Relaxed crystal structures

Cd16PdTe16 (I-43m), relaxed in r2SCAN:
{"group": "I-43m", "cell": {"a": 13.125}, "sites": [["Pd", "2a", 0, 0, 0], ["Cd", "8c", 0.125, 0.125, 0.125], ["Cd", "24g", 0.3746, 0.3746, 0.1245], ["Te", "12e", 0.2512, 0, 0], ["Te", "12d", 0.25, 0.5, 0], ["Te", "8c", 0.2495, 0.2495, 0.2495]]}

Cd16PdTe16 (R3m), relaxed in r2SCAN:
{"group": "R3m", "cell": {"a": 18.55, "c": 11.434}, "sites": [["Pd", "3a", 0, 0, 0.8551], ["Cd", "3a", 0, 0, 0.2493], ["Cd", "9b", 0.0833, 0.9167, 0.9195], ["Cd", "9b", 0.9166, 0.0834, 0.5807], ["Cd", "9b", 0.1648, 0.8352, 0.59], ["Cd", "18c", 0.5833, 0.9175, 0.9174], ["Te", "3a", 0, 0, 0.4985], ["Te", "9b", 0.0836, 0.9164, 0.168], ["Te", "9b", 0.9144, 0.0856, 0.8287], ["Te", "9b", 0.1665, 0.8335, 0.8369], ["Te", "18c", 0.5833, 0.9171, 0.1659]]}

CdPdIn2Te4 (I-42m), relaxed in r2SCAN:
{"group": "I-42m", "cell": {"a": 6.444, "c": 12.986}, "sites": [["Cd", "2a", 0, 0, 0], ["Pd", "2b", 0, 0, 0.5], ["In", "4d", 0, 0.5, 0.25], ["Te", "8i", 0.2636, 0.2636, 0.1179]]}

Cd15PdTe15 (Pmn21), relaxed in r2SCAN:
{"group": "Pmn2_1", "cell": {"a": 13.912, "b": 23.299, "c": 6.574}, "sites": [["Pd", "2a", 0, 0.1086, 0.8605], ["Cd", "2a", 0, 0.1517, 0.2545], ["Cd", "2a", 0, 0.3507, 0.2494], ["Cd", "2a", 0, 0.5496, 0.2492], ["Cd", "2a", 0, 0.7492, 0.2545], ["Cd", "2a", 0, 0.9477, 0.2536], ["Cd", "4b", 0.1664, 0.0498, 0.7602], ["Cd", "4b", 0.1671, 0.2524, 0.748], ["Cd", "4b", 0.1665, 0.4508, 0.7497], ["Cd", "4b", 0.1665, 0.6494, 0.7492], ["Cd", "4b", 0.1646, 0.8503, 0.7634], ["Te", "2a", 0, 0.0505, 0.4939], ["Te", "2a", 0, 0.2512, 0.4997], ["Te", "2a", 0, 0.4503, 0.4996], ["Te", "2a", 0, 0.649, 0.4999], ["Te", "2a", 0, 0.849, 0.506], ["Te", "4b", 0.1712, 0.1542, 0.0015], ["Te", "4b", 0.1667, 0.3515, -0.0001], ["Te", "4b", 0.1668, 0.5501, 0], ["Te", "4b", 0.1656, 0.7486, 0.0008], ["Te", "4b", 0.1684, 0.9498, 0.0091]]}

Cd15PdTe15 (Pc), relaxed in r2SCAN:
{"group": "Pn", "cell": {"a": 11.368, "b": 13.976, "c": 13.942, "beta": 105.88}, "sites": [["Pd", "2a", 0.9716, 0.1803, 0.0574], ["Cd", "2a", 0.3508, 0.0885, 0.7994], ["Cd", "2a", 0.7516, 0.0816, -0.0019], ["Cd", "2a", 0.1513, 0.0844, 0.1994], ["Cd", "2a", 0.5497, 0.0816, 0.3999], ["Cd", "2a", 0.9524, 0.0843, 0.5987], ["Cd", "2a", 0.05, 0.2488, 0.8983], ["Cd", "2a", 0.4579, 0.2475, 0.1], ["Cd", "2a", 0.8487, 0.2518, 0.302], ["Cd", "2a", 0.2492, 0.2508, 0.4985], ["Cd", "2a", 0.6491, 0.2471, 0.6937], ["Cd", "2a", 0.3504, 0.417, 0.8006], ["Cd", "2a", 0.7489, 0.4183, 0.0018], ["Cd", "2a", 0.1497, 0.419, 0.2013], ["Cd", "2a", 0.5495, 0.4178, 0.4001], ["Cd", "2a", 0.95, 0.4172, 0.6017], ["Te", "2a", 0.1011, 0.0829, 0.7985], ["Te", "2a", 0.5025, 0.082, -0.0013], ["Te", "2a", 0.8975, 0.0843, 0.2048], ["Te", "2a", 0.2994, 0.0851, 0.3985], ["Te", "2a", 0.7025, 0.0812, 0.5989], ["Te", "2a", 0.2058, 0.2557, 0.1018], ["Te", "2a", 0.5991, 0.2502, 0.302], ["Te", "2a", 0.0006, 0.2518, 0.5011], ["Te", "2a", 0.4007, 0.2518, 0.6984], ["Te", "2a", 0.7943, 0.2546, 0.8973], ["Te", "2a", 0.1003, 0.4157, 0.8012], ["Te", "2a", 0.4989, 0.4168, 0.0011], ["Te", "2a", 0.8998, 0.4168, 0.2012], ["Te", "2a", 0.3001, 0.4173, 0.4009], ["Te", "2a", 0.6997, 0.4159, 0.6]]}

Cd16PdTe15 (I-43m), relaxed in r2SCAN:
{"group": "I-43m", "cell": {"a": 13.053}, "sites": [["Pd", "2a", 0, 0, 0], ["Cd", "8c", 0.1177, 0.1177, 0.1177], ["Cd", "24g", 0.3741, 0.3741, 0.1252], ["Te", "6b", 0, 0.5, 0.5], ["Te", "24g", 0.2479, 0.2479, 0.0004]]}

Zn15PdTe15 (Pmn21), relaxed in r2SCAN:
{"group": "Pmn2_1", "cell": {"a": 13.021, "b": 21.748, "c": 6.139}, "sites": [["Pd", "2a", 0, 0.0925, 0.897], ["Zn", "2a", 0, 0.1537, 0.2533], ["Zn", "2a", 0, 0.3506, 0.2496], ["Zn", "2a", 0, 0.5493, 0.2488], ["Zn", "2a", 0, 0.7481, 0.2545], ["Zn", "2a", 0, 0.9468, 0.249], ["Zn", "4b", 0.1689, 0.0502, 0.7517], ["Zn", "4b", 0.1681, 0.253, 0.7476], ["Zn", "4b", 0.1665, 0.4508, 0.7499], ["Zn", "4b", 0.1663, 0.6488, 0.7491], ["Zn", "4b", 0.1636, 0.849, 0.7613], ["Te", "2a", 0, 0.0498, 0.4821], ["Te", "2a", 0, 0.2515, 0.5027], ["Te", "2a", 0, 0.4501, 0.5004], ["Te", "2a", 0, 0.6483, 0.5006], ["Te", "2a", 0, 0.8484, 0.5037], ["Te", "4b", 0.1742, 0.1555, 0.002], ["Te", "4b", 0.1668, 0.3517, 0.0009], ["Te", "4b", 0.1668, 0.5498, 0.0008], ["Te", "4b", 0.165, 0.7478, 0.001], ["Te", "4b", 0.1676, 0.9491, 0.0026]]}

Zn15PdTe15 (Pmn21), relaxed in r2SCANh:
{"group": "Pmn2_1", "cell": {"a": 13.003, "b": 21.729, "c": 6.144}, "sites": [["Pd", "2a", 0, 0.094, 0.8927], ["Zn", "2a", 0, 0.1534, 0.2533], ["Zn", "2a", 0, 0.3505, 0.2497], ["Zn", "2a", 0, 0.5492, 0.249], ["Zn", "2a", 0, 0.748, 0.2541], ["Zn", "2a", 0, 0.9464, 0.2488], ["Zn", "4b", 0.169, 0.0502, 0.7506], ["Zn", "4b", 0.1681, 0.2529, 0.7478], ["Zn", "4b", 0.1665, 0.4507, 0.7499], ["Zn", "4b", 0.1663, 0.6488, 0.7491], ["Zn", "4b", 0.1635, 0.849, 0.7614], ["Te", "2a", 0, 0.0495, 0.4819], ["Te", "2a", 0, 0.2513, 0.5025], ["Te", "2a", 0, 0.4501, 0.5004], ["Te", "2a", 0, 0.6483, 0.5007], ["Te", "2a", 0, 0.8483, 0.5035], ["Te", "4b", 0.1744, 0.1554, 0.0017], ["Te", "4b", 0.1668, 0.3517, 0.0008], ["Te", "4b", 0.1668, 0.5498, 0.0008], ["Te", "4b", 0.1651, 0.7478, 0.0009], ["Te", "4b", 0.1674, 0.9493, 0.0018]]}

HgZn17PdTe18 (Pmn21), relaxed in r2SCAN:
{"group": "Pmn2_1", "cell": {"a": 13.056, "b": 26.201, "c": 6.155}, "sites": [["Pd", "2a", 0, 0.078, 0.9065], ["Hg", "2a", 0, 0.9534, 0.2403], ["Zn", "2a", 0, 0.1311, 0.253], ["Zn", "2a", 0, 0.2945, 0.2485], ["Zn", "2a", 0, 0.4587, 0.25], ["Zn", "2a", 0, 0.6227, 0.2487], ["Zn", "2a", 0, 0.7869, 0.2547], ["Zn", "4b", 0.1678, 0.0436, 0.7484], ["Zn", "4b", 0.1671, 0.213, 0.747], ["Zn", "4b", 0.1667, 0.3769, 0.7502], ["Zn", "4b", 0.1667, 0.5412, 0.7497], ["Zn", "4b", 0.1664, 0.7057, 0.7499], ["Zn", "4b", 0.1664, 0.871, 0.7599], ["Te", "2a", 0, 0.0458, 0.4874], ["Te", "2a", 0, 0.2123, 0.5005], ["Te", "2a", 0, 0.3765, 0.5017], ["Te", "2a", 0, 0.5408, 0.5015], ["Te", "2a", 0, 0.7045, 0.5021], ["Te", "2a", 0, 0.8677, 0.5151], ["Te", "4b", 0.1739, 0.1314, -0.0034], ["Te", "4b", 0.1668, 0.2948, 0.0014], ["Te", "4b", 0.1666, 0.4591, 0.0016], ["Te", "4b", 0.1668, 0.6234, 0.0013], ["Te", "4b", 0.1656, 0.7876, 0.0035], ["Te", "4b", 0.1768, 0.9569, 0.9802]]}

Zn15PdTe15 (Pmm2), relaxed in r2SCAN:
{"group": "Pmm2", "cell": {"a": 12.998, "b": 21.736, "c": 6.146}, "sites": [["Pd", "2g", 0, 0.0654, 0.9031], ["Zn", "1a", 0, 0, 0.2538], ["Zn", "2e", 0.3384, 0, 0.2695], ["Te", "2e", 0.1815, 0, -0.0056], ["Te", "1c", 0.5, 0, 0.0046], ["Zn", "4i", 0.1704, 0.1036, 0.7468], ["Zn", "2h", 0.5, 0.1011, 0.7584], ["Te", "2g", 0, 0.102, 0.4815], ["Te", "4i", 0.3356, 0.1023, 0.5016], ["Zn", "2g", 0, 0.2037, 0.2403], ["Zn", "4i", 0.3342, 0.2022, 0.2512], ["Te", "4i", 0.169, 0.2034, -0.0007], ["Te", "2h", 0.5, 0.2017, 0.0011], ["Zn", "4i", 0.1673, 0.3022, 0.7489], ["Zn", "2h", 0.5, 0.3014, 0.7507], ["Te", "2g", 0, 0.3013, 0.5005], ["Te", "4i", 0.3339, 0.3016, 0.5006], ["Zn", "2g", 0, 0.4006, 0.2505], ["Zn", "4i", 0.3335, 0.4008, 0.2494], ["Te", "4i", 0.1666, 0.401, 0.0008], ["Te", "2h", 0.5, 0.4008, 0.0002], ["Zn", "2f", 0.1666, 0.5, 0.7498], ["Zn", "1d", 0.5, 0.5, 0.7491], ["Te", "1b", 0, 0.5, 0.5005], ["Te", "2f", 0.3333, 0.5, 0.5003]]}

Zn15PdTe15 (Pmn21), relaxed in r2SCAN:
{"group": "Pmn2_1", "cell": {"a": 13.16, "b": 21.684, "c": 6.087}, "sites": [["Pd", "2a", 0, 0.1507, 0.1689], ["Zn", "2a", 0, 0.1504, 0.77], ["Zn", "2a", 0, 0.3526, 0.2494], ["Zn", "2a", 0, 0.5489, 0.25], ["Zn", "2a", 0, 0.7481, 0.2516], ["Zn", "2a", 0, 0.9487, 0.25], ["Zn", "4b", 0.1681, 0.0504, 0.7413], ["Zn", "4b", 0.1693, 0.2514, 0.7465], ["Zn", "4b", 0.1672, 0.4496, 0.7547], ["Zn", "4b", 0.1655, 0.6486, 0.749], ["Zn", "4b", 0.1582, 0.8502, 0.7659], ["Te", "2a", 0, 0.0544, 0.4888], ["Te", "2a", 0, 0.2478, 0.4953], ["Te", "2a", 0, 0.4501, 0.5079], ["Te", "2a", 0, 0.6483, 0.5011], ["Te", "2a", 0, 0.8492, 0.5003], ["Te", "4b", 0.1836, 0.1505, -0.0043], ["Te", "4b", 0.1669, 0.3498, 0.0061], ["Te", "4b", 0.1669, 0.5496, 0.0046], ["Te", "4b", 0.1642, 0.748, -0.0003], ["Te", "4b", 0.1641, 0.9523, 0]]}
